Relaxed structures: Pnnm Zr2Se(010) on P-3m1 MgI2(0001)

2 cells of Zr2Se(010) on 6 of MgI2(0001), with [001] along [1-100]; the film is strained by −0.5% and −1.5% in the plane and +1.0% along its normal. The learned potential PET-MAD placed the film on the substrate, for up to three pairs of terminations. DFT then relaxed up to 6 Å on each side of the interface, with the rest of the substrate held and the rest of the film rigid, and the same atoms of each slab alone.

The interface (36 I, 18 Mg, 24 Se and 48 Zr atoms), relaxed in r2SCAN+rVV10:
126
Lattice="0 7.1972 0 -12.466 0 0 0 0 48" pbc="T T F"
I -10.391 1.196 6.67
I -6.236 1.196 6.67
I -2.08 1.196 6.67
I -8.313 4.794 6.67
I -4.158 4.794 6.67
I -0.003 4.794 6.67
Mg -10.393 3.593 8.324
Mg -6.238 3.593 8.324
Mg -2.083 3.593 8.324
Mg -8.316 7.192 8.324
Mg -4.16 7.192 8.324
Mg -0.005 7.192 8.324
I -8.316 2.395 9.985
I -4.16 2.395 9.985
I -0.005 2.395 9.985
I -10.393 5.993 9.985
I -6.238 5.993 9.985
I -2.083 5.993 9.985
I -10.388 1.2 13.505
I -6.233 1.2 13.505
I -2.078 1.2 13.505
I -8.311 4.798 13.505
I -4.155 4.798 13.505
I 0 4.798 13.505
Mg -8.311 0 15.171
Mg -4.155 0 15.171
Mg 0 0 15.171
Mg -10.388 3.599 15.171
Mg -6.233 3.599 15.171
Mg -2.078 3.599 15.171
I -8.311 2.399 16.836
I -4.155 2.399 16.836
I 0 2.399 16.836
I -10.388 5.998 16.836
I -6.233 5.998 16.836
I -2.078 5.998 16.836
I -2.115 1.218 20.152
I -0.015 4.77 20.242
I -4.334 4.768 20.29
I -6.368 1.073 20.377
I -10.393 1.158 20.397
I -8.417 4.68 20.425
Mg -4.113 0.03 21.822
Mg -2.144 3.564 21.865
Mg -0.069 7.192 21.913
Mg -6.332 3.493 21.984
Mg -10.588 3.572 22.068
Mg -8.412 7.039 22.09
I -2.14 5.969 23.404
I -4.273 2.361 23.549
I -0.179 2.356 23.642
I -10.533 5.981 23.773
I -8.385 2.447 23.9
I -6.387 5.994 24.029
Se -2.765 0.597 26.38
Zr -7.356 0.669 26.377
Zr -7.351 4.165 26.378
Se -2.767 4.207 26.381
Zr -4.734 2.399 26.96
Zr -4.709 6.003 27.047
Zr -11.118 0.613 27.356
Zr -11.113 4.2 27.352
Se -8.984 6.006 27.642
Se -8.996 2.408 27.706
Zr -1.182 2.406 27.745
Zr -1.195 6.003 27.761
Se -5.941 0.614 28.619
Se -5.939 4.194 28.619
Zr -3.225 0.605 29.243
Zr -3.226 4.199 29.241
Se -0.434 0.609 29.686
Se -0.434 4.204 29.686
Zr -8.348 0.597 29.81
Zr -10.89 2.409 29.783
Zr -8.345 4.206 29.81
Zr -10.896 6.005 29.756
Zr -5.469 2.403 30.645
Zr -5.47 6.003 30.641
Zr -1.709 2.406 31.384
Zr -1.707 6.005 31.384
Zr -11.354 0.615 32.247
Zr -11.354 4.213 32.247
Se -6.761 0.598 32.28
Zr -8.804 2.388 32.302
Se -6.761 4.197 32.28
Zr -8.804 5.987 32.302
Zr -3.995 0.622 32.801
Zr -3.995 4.221 32.801
Se -1.311 0.6 33.445
Se -1.311 4.199 33.445
Se -10.814 2.418 34.328
Zr -6.102 2.415 34.261
Se -10.814 6.017 34.328
Zr -6.102 6.014 34.261
Zr -8.842 0.61 34.96
Zr -8.842 4.209 34.96
Zr -2.609 2.406 35.075
Zr -2.609 6.005 35.075
Se -4.581 0.614 35.704
Se -4.581 4.213 35.704
Zr -12.331 0.624 35.771
Zr -12.331 4.223 35.771
Se -7.546 2.413 36.554
Se -7.546 6.011 36.554
Zr -10.232 2.419 37.201
Zr -10.232 6.017 37.201
Se -0.548 2.418 37.717
Se -0.548 6.017 37.717
Zr -2.585 0.618 37.76
Zr -5.146 2.415 37.813
Zr -2.585 4.216 37.76
Zr -5.146 6.014 37.813
Zr -7.949 0.618 38.597
Zr -7.949 4.216 38.597
Zr -11.681 0.622 39.32
Zr -11.681 4.221 39.32
Zr -4.642 0.616 40.233
Zr -2.039 2.418 40.176
Zr -4.642 4.215 40.233
Zr -2.039 6.016 40.176
Se -6.718 2.415 40.334
Se -6.718 6.013 40.334
Zr -9.505 2.417 40.56
Zr -9.505 6.015 40.56
Se -12.068 2.418 41.369
Se -12.068 6.016 41.369

The strained slab of Pnnm Zr2Se(010) alone (24 Se and 48 Zr atoms), relaxed in r2SCAN+rVV10:
72
Lattice="0 7.1972 0 -12.466 0 0 0 0 28.8" pbc="T T F"
Se -2.85 0.602 6.844
Se -2.85 4.2 6.844
Zr -7.401 0.598 6.988
Zr -7.401 4.197 6.988
Zr -4.822 2.401 7.496
Zr -4.823 5.999 7.496
Zr -11.165 0.602 7.882
Zr -11.165 4.2 7.882
Se -9.042 2.398 8.268
Zr -1.265 2.402 8.254
Se -9.042 5.996 8.269
Zr -1.265 6 8.254
Se -5.986 0.601 9.19
Se -5.986 4.2 9.19
Zr -3.271 0.603 9.764
Zr -3.271 4.201 9.764
Se -0.497 0.603 10.202
Se -0.497 4.202 10.202
Zr -10.963 2.403 10.313
Zr -10.963 6.002 10.313
Zr -8.395 0.595 10.383
Zr -8.395 4.194 10.383
Zr -5.501 2.401 11.203
Zr -5.501 5.999 11.203
Zr -1.762 2.402 11.922
Zr -1.762 6.001 11.922
Zr -11.411 0.611 12.797
Se -6.817 0.594 12.83
Zr -11.411 4.209 12.797
Se -6.817 4.193 12.83
Zr -8.861 2.384 12.852
Zr -8.861 5.983 12.852
Zr -4.052 0.618 13.351
Zr -4.052 4.217 13.351
Se -1.368 0.596 13.995
Se -1.368 4.195 13.995
Zr -6.159 2.412 14.81
Zr -6.159 6.01 14.81
Se -10.87 2.415 14.878
Se -10.87 6.013 14.878
Zr -8.899 0.606 15.509
Zr -8.899 4.205 15.509
Zr -2.665 2.403 15.625
Zr -2.665 6.001 15.625
Zr -12.387 0.62 16.321
Se -4.637 0.61 16.254
Zr -12.387 4.219 16.321
Se -4.637 4.209 16.254
Se -7.603 2.409 17.104
Se -7.603 6.008 17.104
Zr -10.289 2.415 17.751
Zr -10.289 6.013 17.751
Zr -2.642 0.614 18.309
Se -0.604 2.414 18.267
Zr -2.642 4.212 18.309
Se -0.604 6.013 18.267
Zr -5.202 2.411 18.363
Zr -5.202 6.01 18.363
Zr -8.005 0.614 19.146
Zr -8.005 4.212 19.146
Zr -11.738 0.618 19.869
Zr -11.738 4.217 19.869
Zr -2.096 2.414 20.726
Zr -2.096 6.013 20.726
Zr -4.699 0.612 20.783
Zr -4.699 4.211 20.783
Se -6.775 2.411 20.884
Se -6.775 6.01 20.884
Zr -9.562 2.413 21.11
Zr -9.562 6.012 21.11
Se -12.125 2.414 21.919
Se -12.125 6.012 21.919

The interface (36 I, 18 Mg, 24 Se and 48 Zr atoms), relaxed in r2SCAN+rVV10:
126
Lattice="0 7.1972 0 -12.466 0 0 0 0 48" pbc="T T F"
I -10.391 1.196 6.742
I -6.236 1.196 6.742
I -2.08 1.196 6.742
I -8.313 4.794 6.742
I -4.158 4.794 6.742
I -0.003 4.794 6.742
Mg -10.393 3.593 8.395
Mg -6.238 3.593 8.395
Mg -2.083 3.593 8.395
Mg -8.316 7.192 8.395
Mg -4.16 7.192 8.395
Mg -0.005 7.192 8.395
I -8.316 2.395 10.056
I -4.16 2.395 10.056
I -0.005 2.395 10.056
I -10.393 5.993 10.056
I -6.238 5.993 10.056
I -2.083 5.993 10.056
I -10.388 1.2 13.576
I -6.233 1.2 13.576
I -2.078 1.2 13.576
I -8.311 4.798 13.576
I -4.155 4.798 13.576
I 0 4.798 13.576
Mg -8.311 0 15.242
Mg -4.155 0 15.242
Mg 0 0 15.242
Mg -10.388 3.599 15.242
Mg -6.233 3.599 15.242
Mg -2.078 3.599 15.242
I -8.311 2.399 16.908
I -4.155 2.399 16.908
I 0 2.399 16.908
I -10.388 5.998 16.908
I -6.233 5.998 16.908
I -2.078 5.998 16.908
I -6.21 1.222 20.279
I -8.398 4.802 20.32
I -10.497 1.095 20.419
I -4.073 4.797 20.383
I -2.054 1.197 20.504
I -0.036 4.815 20.544
Mg -6.221 3.597 21.936
Mg -8.275 7.19 21.937
Mg -4.173 0.027 22.046
Mg -10.427 3.527 21.991
Mg -2.138 3.585 22.208
Mg -0.04 7.182 22.271
I -8.372 2.381 23.515
I -6.23 5.975 23.522
I -12.459 2.409 23.827
I -4.239 2.379 23.786
I -2.126 5.988 23.911
I -10.338 5.998 23.994
Se -7.315 0.605 26.376
Se -7.321 4.184 26.375
Zr -9.924 0.451 27.005
Zr -9.926 4.341 27.008
Se -0.21 4.188 27.249
Se -0.212 0.602 27.253
Zr -2.315 5.991 27.268
Zr -2.34 2.397 27.382
Zr -4.877 0.513 27.526
Zr -4.879 4.276 27.523
Zr -7.8 2.396 28.364
Zr -7.737 5.993 28.361
Zr -11.469 2.395 29.008
Zr -11.533 5.994 29.024
Zr -1.875 0.604 29.831
Zr -1.875 4.191 29.831
Zr -4.422 2.394 29.886
Se -6.451 0.598 29.977
Se -6.45 4.192 29.977
Zr -4.428 5.993 29.956
Zr -9.234 0.593 30.441
Zr -9.234 4.197 30.442
Se -11.921 0.605 31.056
Se -11.921 4.183 31.056
Zr -7.13 2.395 31.893
Zr -7.13 5.994 31.893
Se -2.416 2.403 31.956
Se -2.416 6.002 31.956
Zr -4.388 0.594 32.585
Zr -4.388 4.193 32.585
Zr -10.624 2.391 32.709
Zr -10.624 5.99 32.709
Se -8.648 0.601 33.334
Se -8.648 4.199 33.334
Zr -0.899 0.603 33.394
Zr -0.899 4.201 33.394
Se -5.683 2.386 34.22
Se -5.683 5.985 34.22
Zr -2.996 2.404 34.86
Zr -2.996 6.002 34.86
Zr -10.656 0.572 35.363
Zr -8.108 2.394 35.418
Se -0.234 2.386 35.375
Zr -10.656 4.17 35.363
Zr -8.108 5.992 35.418
Se -0.234 5.985 35.375
Zr -5.236 0.572 36.25
Zr -5.236 4.17 36.25
Zr -1.568 0.588 36.978
Zr -1.568 4.187 36.978
Zr -8.545 0.583 37.849
Zr -8.545 4.182 37.849
Zr -11.115 2.377 37.855
Zr -11.115 5.976 37.855
Se -6.535 2.381 37.994
Se -6.535 5.979 37.994
Zr -3.761 2.38 38.405
Zr -3.761 5.979 38.405
Se -1.069 2.387 38.974
Se -1.069 5.986 38.974
Zr -5.759 0.578 39.923
Zr -5.759 4.177 39.923
Se -10.425 0.582 40.008
Se -10.425 4.18 40.008
Zr -8.363 2.378 40.215
Zr -8.363 5.976 40.215
Zr -2.281 0.586 40.609
Zr -2.281 4.184 40.609
Zr -12.141 2.382 41.153
Zr -12.141 5.98 41.153
Se -4.213 2.383 41.334
Se -4.213 5.981 41.334

The strained slab of Pnnm Zr2Se(010) alone (24 Se and 48 Zr atoms), relaxed in r2SCAN+rVV10:
72
Lattice="0 7.1972 0 -12.466 0 0 0 0 28.8" pbc="T T F"
Se -7.346 0.606 6.87
Se -7.347 4.191 6.869
Zr -9.896 0.498 7.705
Zr -9.896 4.299 7.7
Se -0.212 0.602 7.844
Se -0.211 4.194 7.842
Zr -2.317 2.399 7.976
Zr -2.329 5.997 7.976
Zr -4.911 0.622 8.083
Zr -4.911 4.175 8.082
Zr -7.761 2.398 8.912
Zr -7.704 5.997 8.902
Zr -11.479 2.398 9.626
Zr -11.539 5.996 9.633
Zr -1.868 0.6 10.444
Zr -1.868 4.201 10.444
Zr -4.416 2.398 10.508
Zr -4.412 5.996 10.495
Se -6.439 0.603 10.55
Se -6.439 4.193 10.55
Zr -9.226 0.596 11.015
Zr -9.225 4.201 11.015
Se -11.911 0.604 11.664
Se -11.911 4.189 11.664
Zr -7.12 2.398 12.483
Se -2.406 2.406 12.546
Zr -7.12 5.997 12.483
Se -2.406 6.005 12.546
Zr -4.378 0.597 13.174
Zr -4.378 4.196 13.174
Zr -10.614 2.394 13.299
Zr -10.614 5.993 13.299
Se -8.638 0.604 13.924
Se -8.638 4.202 13.924
Zr -0.889 0.606 13.984
Zr -0.889 4.204 13.984
Se -5.673 2.389 14.81
Se -5.673 5.988 14.81
Zr -2.986 2.407 15.45
Zr -2.986 6.005 15.45
Zr -10.646 0.575 15.953
Zr -8.098 2.397 16.007
Se -0.224 2.389 15.965
Zr -10.646 4.173 15.953
Zr -8.098 5.995 16.007
Se -0.224 5.988 15.965
Zr -5.226 0.575 16.84
Zr -5.226 4.173 16.84
Zr -1.558 0.591 17.568
Zr -1.558 4.19 17.568
Zr -8.535 0.586 18.438
Zr -11.105 2.38 18.445
Zr -8.535 4.185 18.438
Zr -11.105 5.979 18.445
Se -6.525 2.384 18.584
Se -6.525 5.982 18.584
Zr -3.751 2.383 18.995
Zr -3.751 5.982 18.995
Se -1.059 2.39 19.564
Se -1.059 5.989 19.564
Zr -5.749 0.581 20.513
Zr -5.749 4.18 20.513
Se -10.415 0.585 20.598
Se -10.415 4.183 20.598
Zr -8.353 2.381 20.805
Zr -8.353 5.979 20.805
Zr -2.271 0.589 21.199
Zr -2.271 4.187 21.199
Zr -12.131 2.385 21.743
Zr -12.131 5.983 21.743
Se -4.203 2.386 21.923
Se -4.203 5.984 21.923

The interface (36 I, 18 Mg, 24 Se and 48 Zr atoms), relaxed in r2SCAN+rVV10:
126
Lattice="0 7.1972 0 -12.466 0 0 0 0 50.4" pbc="T T F"
I -10.391 1.196 6.905
I -6.236 1.196 6.905
I -2.08 1.196 6.905
I -8.313 4.794 6.905
I -4.158 4.794 6.905
I -0.003 4.794 6.905
Mg -10.393 3.593 8.559
Mg -6.238 3.593 8.559
Mg -2.083 3.593 8.559
Mg -8.316 7.192 8.559
Mg -4.16 7.192 8.559
Mg -0.005 7.192 8.559
I -8.316 2.395 10.22
I -4.16 2.395 10.22
I -0.005 2.395 10.22
I -10.393 5.993 10.22
I -6.238 5.993 10.22
I -2.083 5.993 10.22
I -10.388 1.2 13.74
I -6.233 1.2 13.74
I -2.078 1.2 13.74
I -8.311 4.798 13.74
I -4.155 4.798 13.74
I 0 4.798 13.74
Mg -8.311 0 15.406
Mg -4.155 0 15.406
Mg 0 0 15.406
Mg -10.388 3.599 15.406
Mg -6.233 3.599 15.406
Mg -2.078 3.599 15.406
I -8.311 2.399 17.071
I -4.155 2.399 17.071
I 0 2.399 17.071
I -10.388 5.998 17.071
I -6.233 5.998 17.071
I -2.078 5.998 17.071
I -2.073 1.18 20.443
I -12.38 4.737 20.492
I -4.246 4.751 20.485
I -10.296 1.129 20.593
I -6.284 1.195 20.613
I -8.292 4.789 20.678
Mg -2.11 3.546 22.054
Mg -12.445 7.132 22.099
Mg -4.203 7.177 22.139
Mg -10.323 3.551 22.256
Mg -6.206 3.581 22.344
Mg -8.28 7.179 22.396
I -2.114 5.936 23.594
I -12.403 2.33 23.756
I -4.082 2.351 23.88
I -8.302 2.371 24.033
I -10.47 5.941 24.044
I -6.188 5.974 23.987
Se -1.425 0.513 26.542
Se -1.426 4.137 26.543
Zr -11.983 2.326 27.198
Zr -11.966 5.921 27.207
Zr -2.822 2.325 27.994
Zr -2.793 5.923 28.021
Se -10.38 0.535 28.477
Se -10.38 4.11 28.479
Zr -0.698 0.531 29.315
Zr -0.699 4.116 29.315
Zr -5.562 2.322 29.645
Zr -5.538 5.921 29.606
Zr -8.07 0.467 29.886
Se -3.496 0.531 29.905
Se -3.497 4.117 29.904
Zr -8.07 4.175 29.886
Zr -10.897 2.321 30.593
Zr -10.899 5.919 30.588
Zr -2.161 2.326 31.452
Zr -2.161 5.924 31.451
Zr -5.025 0.52 32.235
Zr -5.026 4.118 32.235
Se -9.623 0.521 32.296
Zr -7.59 2.32 32.271
Se -9.623 4.12 32.296
Zr -7.593 5.919 32.304
Zr -12.371 0.517 32.798
Zr -12.371 4.116 32.798
Se -2.591 0.534 33.439
Se -2.591 4.133 33.439
Zr -10.273 2.32 34.26
Se -5.559 2.312 34.323
Zr -10.273 5.919 34.26
Se -5.559 5.911 34.323
Zr -7.532 0.523 34.951
Zr -7.532 4.121 34.951
Zr -1.302 2.324 35.076
Zr -1.302 5.923 35.076
Se -11.792 0.516 35.701
Se -11.792 4.115 35.701
Zr -4.042 0.514 35.761
Zr -4.042 4.113 35.761
Se -8.827 2.329 36.587
Se -8.827 5.928 36.587
Zr -6.14 2.312 37.227
Zr -6.14 5.91 37.227
Zr -1.336 0.519 37.742
Se -3.381 2.315 37.738
Zr -1.336 4.117 37.742
Se -3.381 5.913 37.738
Zr -11.259 2.32 37.769
Zr -11.259 5.919 37.769
Zr -8.391 0.524 38.586
Zr -8.391 4.123 38.586
Zr -4.682 0.517 39.427
Zr -4.682 4.115 39.427
Zr -1.839 2.315 40.137
Zr -1.839 5.913 40.137
Se -9.747 2.32 40.214
Se -9.747 5.919 40.214
Zr -11.816 0.522 40.259
Zr -11.816 4.12 40.259
Zr -6.93 2.319 40.671
Zr -6.93 5.918 40.671
Se -4.146 2.317 41.54
Se -4.146 5.915 41.54
Zr -8.95 0.52 42.079
Zr -8.95 4.118 42.079
Zr -5.788 0.516 42.714
Zr -5.788 4.115 42.714
Se -7.611 2.316 43.591
Se -7.611 5.915 43.591

The strained slab of Pnnm Zr2Se(010) alone (24 Se and 48 Zr atoms), relaxed in r2SCAN+rVV10:
72
Lattice="0 7.1972 0 -12.466 0 0 0 0 30.24" pbc="T T F"
Se -1.408 0.516 6.564
Se -1.405 4.112 6.564
Zr -11.983 2.311 7.35
Zr -11.985 5.914 7.352
Zr -2.794 2.315 8.074
Zr -2.787 5.912 8.076
Se -10.377 0.514 8.609
Se -10.378 4.111 8.607
Zr -0.705 0.516 9.411
Zr -0.704 4.112 9.41
Zr -5.541 5.911 9.745
Zr -5.551 2.313 9.766
Zr -8.063 0.492 10.013
Se -3.491 0.516 9.98
Zr -8.065 4.132 10.011
Se -3.49 4.113 9.98
Zr -10.911 2.312 10.705
Zr -10.912 5.91 10.705
Zr -2.163 2.317 11.552
Zr -2.163 5.915 11.552
Zr -5.028 0.51 12.338
Zr -5.027 4.11 12.338
Se -9.63 0.512 12.41
Zr -7.599 2.312 12.399
Se -9.63 4.111 12.41
Zr -7.601 5.91 12.413
Zr -12.378 0.508 12.908
Zr -12.378 4.107 12.908
Se -2.599 0.525 13.549
Se -2.599 4.124 13.549
Zr -10.281 2.312 14.37
Se -5.567 2.304 14.433
Zr -10.281 5.91 14.37
Se -5.567 5.902 14.433
Zr -7.539 0.514 15.061
Zr -7.539 4.113 15.061
Zr -1.309 2.316 15.185
Zr -1.309 5.914 15.185
Se -11.799 0.508 15.81
Se -11.799 4.106 15.81
Zr -4.05 0.506 15.871
Zr -4.05 4.104 15.871
Se -8.835 2.321 16.697
Se -8.835 5.919 16.697
Zr -6.147 2.303 17.337
Zr -6.147 5.902 17.337
Se -3.388 2.306 17.848
Se -3.388 5.904 17.848
Zr -1.343 0.51 17.852
Zr -11.266 2.312 17.878
Zr -1.343 4.109 17.852
Zr -11.266 5.91 17.878
Zr -8.398 0.515 18.696
Zr -8.398 4.114 18.696
Zr -4.69 0.508 19.536
Zr -4.69 4.106 19.536
Zr -1.846 2.306 20.247
Zr -1.846 5.905 20.247
Se -9.754 2.312 20.323
Se -9.754 5.91 20.323
Zr -11.823 0.513 20.368
Zr -11.823 4.112 20.368
Zr -6.937 2.31 20.78
Zr -6.937 5.909 20.78
Se -4.153 2.308 21.65
Se -4.153 5.907 21.65
Zr -8.958 0.511 22.189
Zr -8.958 4.11 22.189
Zr -5.795 0.507 22.824
Zr -5.795 4.106 22.824
Se -7.618 2.308 23.701
Se -7.618 5.906 23.701
